Relaxed structures from a DFT study of the etch step (*Si)SiF3 + H2O(g) → *SiH + SiF3(OH)(g) (H2O breaking the last Si-Si back bond; once the site has reacted with 2 HF) on Si(111), with one H on each top Si atom

They can include metastable forms and reference structures, such as a clean host or a free molecule. Learned potentials proposed many of the starting structures, and made any amorphous part.

A slab (F3H21OSi54), relaxed in r2SCAN+rVV10 with the first 27 atoms held:
79
Lattice="11.531 0 0 -5.7655 9.9861 0 0 0 25" pbc="T T F"
H 1.922 1.11 6
H 5.765 1.11 6
H 9.609 1.11 6
H 0 4.438 6
H 3.844 4.438 6
H 7.687 4.438 6
H -1.922 7.767 6
H 1.922 7.767 6
H 5.766 7.767 6
Si 1.922 1.11 7.496
Si 5.765 1.11 7.496
Si 9.609 1.11 7.496
Si 0 4.438 7.496
Si 3.844 4.438 7.496
Si 7.687 4.438 7.496
Si -1.922 7.767 7.496
Si 1.922 7.767 7.496
Si 5.766 7.767 7.496
Si 0 0 8.28
Si 3.844 0 8.28
Si 7.687 0 8.28
Si -1.922 3.329 8.28
Si 1.922 3.329 8.28
Si 5.766 3.329 8.28
Si -3.844 6.657 8.28
Si 0 6.657 8.28
Si 3.844 6.657 8.28
Si 5.771 3.337 10.641
Si 9.612 3.312 10.626
Si -3.807 6.682 10.591
Si -0.011 6.661 10.61
Si 3.848 6.651 10.625
Si 1.92 9.975 10.626
Si 5.761 9.983 10.631
Si 3.843 0.062 10.671
Si 1.913 3.33 10.652
Si 5.818 5.576 11.34
Si -0.003 2.207 11.446
Si 7.688 2.205 11.409
Si -1.923 5.534 11.385
Si 1.905 5.556 11.397
Si -3.838 8.882 11.402
Si -0.012 8.873 11.397
Si 3.841 8.863 11.413
Si 3.844 2.3 11.554
Si -1.952 5.495 13.72
Si 1.782 5.545 13.733
Si 5.863 5.515 13.656
Si -3.885 8.763 13.74
Si -0.007 8.786 13.734
Si -0.011 2.168 13.807
Si 7.688 2.158 13.752
Si 3.828 8.824 13.762
H 4.668 4.689 13.908
Si 3.837 2.072 13.983
H 2.965 4.786 14.198
Si 5.827 0.968 14.548
Si 9.596 1.048 14.546
Si -0.078 4.401 14.533
Si 7.698 4.375 14.51
Si -1.941 7.699 14.509
Si 1.908 7.722 14.534
Si 5.724 7.674 14.521
Si 1.858 0.947 14.561
H 5.96 0.899 16.031
H 9.557 1.042 16.036
Si 3.73 3.292 15.994
H 7.696 4.424 16.002
H -0.159 4.512 16.013
H -1.935 7.702 16.004
H 1.886 7.736 16.027
H 5.756 7.667 16.014
H 1.804 0.882 16.051
F 4.703 4.497 16.331
F 2.288 3.805 16.449
F 4.059 2.205 17.105
H 0.734 2.878 17.454
O -0.066 2.361 17.595
H 0.188 1.694 18.239

A slab (F3H21OSi54), relaxed in r2SCAN+rVV10 with the first 27 atoms held:
79
Lattice="11.531 0 0 -5.7655 9.9861 0 0 0 25" pbc="T T F"
H 1.922 1.11 6
H 5.765 1.11 6
H 9.609 1.11 6
H 0 4.438 6
H 3.844 4.438 6
H 7.687 4.438 6
H -1.922 7.767 6
H 1.922 7.767 6
H 5.766 7.767 6
Si 1.922 1.11 7.496
Si 5.765 1.11 7.496
Si 9.609 1.11 7.496
Si 0 4.438 7.496
Si 3.844 4.438 7.496
Si 7.687 4.438 7.496
Si -1.922 7.767 7.496
Si 1.922 7.767 7.496
Si 5.766 7.767 7.496
Si 0 0 8.28
Si 3.844 0 8.28
Si 7.687 0 8.28
Si -1.922 3.329 8.28
Si 1.922 3.329 8.28
Si 5.766 3.329 8.28
Si -3.844 6.657 8.28
Si 0 6.657 8.28
Si 3.844 6.657 8.28
Si 9.605 3.31 10.622
Si -3.827 6.673 10.592
Si -0.008 6.67 10.597
Si 3.851 6.65 10.627
Si 1.922 9.981 10.628
Si 5.761 9.975 10.625
Si 3.847 0.072 10.678
Si 1.933 3.321 10.653
Si 5.761 3.331 10.656
Si -1.92 5.542 11.344
Si 0.001 2.205 11.409
Si 7.684 2.208 11.43
Si 1.901 5.555 11.369
Si 5.805 5.564 11.381
Si -3.832 8.88 11.385
Si -0.008 8.876 11.391
Si 3.84 8.863 11.417
Si 3.848 2.297 11.62
Si -1.971 5.525 13.662
Si 1.803 5.532 13.697
Si 5.873 5.534 13.713
Si -3.868 8.776 13.718
Si 0.015 8.788 13.724
Si -0.018 2.155 13.758
Si 7.671 2.17 13.782
Si 3.837 8.819 13.77
Si 3.834 2.133 14.1
H 2.922 4.676 14.14
H 4.672 4.752 14.066
Si -0.098 4.409 14.416
Si 1.86 0.957 14.532
Si 9.592 1.053 14.528
Si 7.732 4.397 14.523
Si -1.923 7.712 14.487
Si 1.921 7.701 14.532
Si 5.752 7.705 14.534
Si 5.814 0.956 14.574
H -0.168 4.502 15.92
H 1.697 0.788 16.018
H 9.617 1.067 16.023
H 7.908 4.518 15.995
H -1.93 7.686 15.982
H 1.887 7.701 16.024
H 5.794 7.727 16.026
H 5.964 0.814 16.05
Si 4.069 3.358 16.17
F 5.687 3.509 16.171
H 1.338 3.922 16.379
F 3.781 4.899 16.489
O 2.009 3.316 16.733
H 1.619 2.432 16.766
F 4.033 2.272 17.344

A slab (F3H21OSi54), relaxed in r2SCAN+rVV10 with the first 27 atoms held:
79
Lattice="11.531 0 0 -5.7655 9.9861 0 0 0 25" pbc="T T F"
H 1.922 1.11 6
H 5.765 1.11 6
H 9.609 1.11 6
H 0 4.438 6
H 3.844 4.438 6
H 7.687 4.438 6
H -1.922 7.767 6
H 1.922 7.767 6
H 5.766 7.767 6
Si 1.922 1.11 7.496
Si 5.765 1.11 7.496
Si 9.609 1.11 7.496
Si 0 4.438 7.496
Si 3.844 4.438 7.496
Si 7.687 4.438 7.496
Si -1.922 7.767 7.496
Si 1.922 7.767 7.496
Si 5.766 7.767 7.496
Si 0 0 8.28
Si 3.844 0 8.28
Si 7.687 0 8.28
Si -1.922 3.329 8.28
Si 1.922 3.329 8.28
Si 5.766 3.329 8.28
Si -3.844 6.657 8.28
Si 0 6.657 8.28
Si 3.844 6.657 8.28
Si 1.916 3.334 10.646
Si 5.773 3.333 10.649
Si 9.613 3.311 10.626
Si -3.83 6.663 10.604
Si -0.031 6.677 10.595
Si 3.843 6.652 10.626
Si 1.926 9.978 10.629
Si 5.767 9.98 10.628
Si 3.847 0.061 10.672
Si 1.879 5.572 11.347
Si 0.002 2.207 11.431
Si 7.692 2.206 11.424
Si -1.923 5.535 11.38
Si 5.79 5.56 11.392
Si -3.831 8.873 11.388
Si -0.004 8.88 11.406
Si 3.849 8.865 11.417
Si 3.846 2.298 11.558
Si -1.909 5.495 13.713
Si 1.816 5.523 13.665
Si 5.899 5.538 13.729
Si -3.842 8.778 13.72
Si 0.037 8.767 13.747
Si 0.004 2.163 13.786
Si 7.697 2.166 13.774
Si 3.858 8.826 13.768
Si 3.849 2.067 13.99
H 3.001 4.696 13.959
H 4.704 4.777 14.152
Si 9.614 1.052 14.546
Si -0.026 4.393 14.51
Si 7.755 4.387 14.53
Si -1.91 7.698 14.505
Si 1.959 7.681 14.526
Si 5.777 7.716 14.533
Si 1.867 0.95 14.552
Si 5.839 0.955 14.558
H 1.764 0.836 16.03
H 5.931 0.912 16.049
H 9.608 1.058 16.039
Si 3.941 3.271 16.009
H 7.835 4.447 16.015
H -0.056 4.501 15.995
H -1.923 7.699 15.999
H 1.929 7.671 16.019
H 5.81 7.734 16.026
F 5.341 3.886 16.429
F 2.876 4.396 16.381
F 3.688 2.158 17.121
H 1.061 3.516 17.683
O 0.718 2.623 17.782
H 1.489 2.115 18.052

A slab (H20Si53), relaxed in r2SCAN+rVV10 with the first 27 atoms held:
73
Lattice="11.531 0 0 -5.7655 9.9861 0 0 0 25" pbc="T T F"
H 1.922 1.11 6
H 5.766 1.11 6
H 9.609 1.11 6
H 0 4.438 6
H 3.844 4.438 6
H 7.687 4.438 6
H -1.922 7.767 6
H 1.922 7.767 6
H 5.766 7.767 6
Si 1.922 1.11 7.496
Si 5.766 1.11 7.496
Si 9.609 1.11 7.496
Si 0 4.438 7.496
Si 3.844 4.438 7.496
Si 7.687 4.438 7.496
Si -1.922 7.767 7.496
Si 1.922 7.767 7.496
Si 5.766 7.767 7.496
Si 0 0 8.28
Si 3.844 0 8.28
Si 7.687 0 8.28
Si -1.922 3.329 8.28
Si 1.922 3.329 8.28
Si 5.766 3.329 8.28
Si -3.844 6.658 8.28
Si 0 6.658 8.28
Si 3.844 6.658 8.28
Si -0.001 0.001 10.629
Si 3.844 0.002 10.624
Si 7.689 0.001 10.629
Si -1.921 3.328 10.629
Si 1.922 3.329 10.634
Si 5.766 3.328 10.635
Si 0.002 6.657 10.624
Si 3.844 6.658 10.634
Si 7.686 6.656 10.624
Si 0 2.219 11.418
Si 3.844 2.217 11.42
Si 7.689 2.219 11.418
Si -1.921 5.548 11.407
Si 1.922 5.548 11.421
Si 5.767 5.548 11.422
Si -3.843 8.876 11.407
Si 0 8.877 11.407
Si 3.845 8.877 11.418
Si 3.844 2.088 13.766
Si 0.002 2.22 13.769
Si 7.689 2.219 13.769
Si -1.92 5.55 13.754
Si 1.81 5.614 13.768
Si 5.881 5.613 13.769
Si -3.841 8.876 13.754
Si -0.001 8.877 13.754
Si 3.845 8.876 13.769
H 3.84 3.432 14.365
H 2.975 4.945 14.369
H 4.718 4.944 14.372
Si 1.902 1.076 14.537
Si 5.788 1.077 14.537
Si 9.611 1.109 14.527
Si -0.037 4.437 14.536
Si 7.73 4.436 14.537
Si -1.92 7.767 14.522
Si 1.904 7.803 14.536
Si 5.786 7.802 14.537
H 1.905 1.063 16.032
H 5.786 1.064 16.032
H 9.611 1.109 16.023
H -0.048 4.445 16.032
H 7.741 4.444 16.032
H -1.92 7.767 16.017
H 1.893 7.808 16.031
H 5.798 7.807 16.032

A slab (H20Si53), relaxed in r2SCAN+rVV10 with the first 27 atoms held:
73
Lattice="11.531 0 0 -5.7655 9.9861 0 0 0 25" pbc="T T F"
H 1.922 1.11 6
H 5.766 1.11 6
H 9.609 1.11 6
H 0 4.438 6
H 3.844 4.438 6
H 7.687 4.438 6
H -1.922 7.767 6
H 1.922 7.767 6
H 5.766 7.767 6
Si 1.922 1.11 7.496
Si 5.766 1.11 7.496
Si 9.609 1.11 7.496
Si 0 4.438 7.496
Si 3.844 4.438 7.496
Si 7.687 4.438 7.496
Si -1.922 7.767 7.496
Si 1.922 7.767 7.496
Si 5.766 7.767 7.496
Si 0 0 8.28
Si 3.844 0 8.28
Si 7.687 0 8.28
Si -1.922 3.329 8.28
Si 1.922 3.329 8.28
Si 5.766 3.329 8.28
Si -3.844 6.658 8.28
Si 0 6.658 8.28
Si 3.844 6.658 8.28
Si 0 0 10.629
Si 3.846 0.007 10.627
Si 7.689 -0.001 10.629
Si 1.921 3.33 10.635
Si 5.769 3.332 10.635
Si 9.609 3.326 10.629
Si -3.844 6.66 10.623
Si -0.003 6.657 10.622
Si 3.842 6.658 10.634
Si 0.001 2.218 11.418
Si 3.847 2.226 11.427
Si 7.689 2.217 11.418
Si -1.924 5.546 11.408
Si 1.916 5.55 11.417
Si 5.769 5.552 11.419
Si -3.84 8.879 11.407
Si 0.001 8.875 11.408
Si 3.845 8.876 11.417
Si 3.856 2.085 13.777
Si 0.001 2.217 13.769
Si 7.687 2.213 13.769
Si -1.931 5.545 13.756
Si 1.806 5.6 13.762
Si 5.877 5.617 13.765
Si -3.836 8.879 13.754
Si 0.008 8.859 13.754
Si 3.848 8.873 13.768
H 2.964 4.89 14.326
H 4.697 4.961 14.348
H 3.882 3.413 14.413
Si 1.905 1.079 14.539
Si 5.795 1.057 14.536
Si 9.611 1.106 14.527
Si -0.046 4.435 14.536
Si 7.717 4.43 14.538
Si -1.92 7.763 14.522
Si 1.916 7.786 14.537
Si 5.791 7.805 14.537
H 5.793 1.049 16.031
H 1.905 1.064 16.034
H 9.611 1.107 16.023
H -0.049 4.443 16.031
H 7.727 4.439 16.033
H -1.919 7.763 16.018
H 1.902 7.795 16.032
H 5.8 7.808 16.032

A slab (H20Si53), relaxed in r2SCAN+rVV10 with the first 27 atoms held:
73
Lattice="11.531 0 0 -5.7655 9.9861 0 0 0 25" pbc="T T F"
H 1.922 1.11 6
H 5.765 1.11 6
H 9.609 1.11 6
H 0 4.438 6
H 3.844 4.438 6
H 7.687 4.438 6
H -1.922 7.767 6
H 1.922 7.767 6
H 5.766 7.767 6
Si 1.922 1.11 7.496
Si 5.765 1.11 7.496
Si 9.609 1.11 7.496
Si 0 4.438 7.496
Si 3.844 4.438 7.496
Si 7.687 4.438 7.496
Si -1.922 7.767 7.496
Si 1.922 7.767 7.496
Si 5.766 7.767 7.496
Si 0 0 8.28
Si 3.844 0 8.28
Si 7.687 0 8.28
Si -1.922 3.329 8.28
Si 1.922 3.329 8.28
Si 5.766 3.329 8.28
Si -3.844 6.657 8.28
Si 0 6.657 8.28
Si 3.844 6.657 8.28
Si 0 0.001 10.629
Si 3.847 0.001 10.623
Si 7.689 0 10.629
Si -1.922 3.328 10.629
Si 1.923 3.326 10.635
Si 5.767 3.33 10.635
Si 0 6.654 10.624
Si 3.842 6.658 10.635
Si 7.684 6.658 10.625
Si 0 2.22 11.418
Si 3.848 2.216 11.42
Si 7.688 2.218 11.418
Si -1.925 5.548 11.406
Si 1.92 5.545 11.422
Si 5.765 5.551 11.424
Si -3.84 8.879 11.407
Si 0.003 8.873 11.407
Si 3.845 8.877 11.418
Si 3.862 2.089 13.765
Si 0 2.223 13.77
Si 7.687 2.216 13.769
Si -1.939 5.55 13.753
Si 1.803 5.6 13.769
Si 5.873 5.628 13.771
Si -3.83 8.894 13.753
Si 0.009 8.86 13.754
Si 3.85 8.876 13.769
H 3.907 3.435 14.357
H 2.946 4.888 14.366
H 4.686 5.002 14.375
Si 1.911 1.095 14.539
Si 5.795 1.059 14.535
Si 9.611 1.109 14.528
Si -0.057 4.44 14.534
Si 7.711 4.434 14.54
Si -1.92 7.767 14.522
Si 1.917 7.788 14.538
Si 5.799 7.819 14.536
H 1.912 1.076 16.034
H 5.79 1.051 16.03
H 9.611 1.108 16.023
H -0.063 4.448 16.03
H 7.731 4.442 16.035
H -1.921 7.766 16.017
H 1.903 7.799 16.033
H 5.808 7.821 16.031
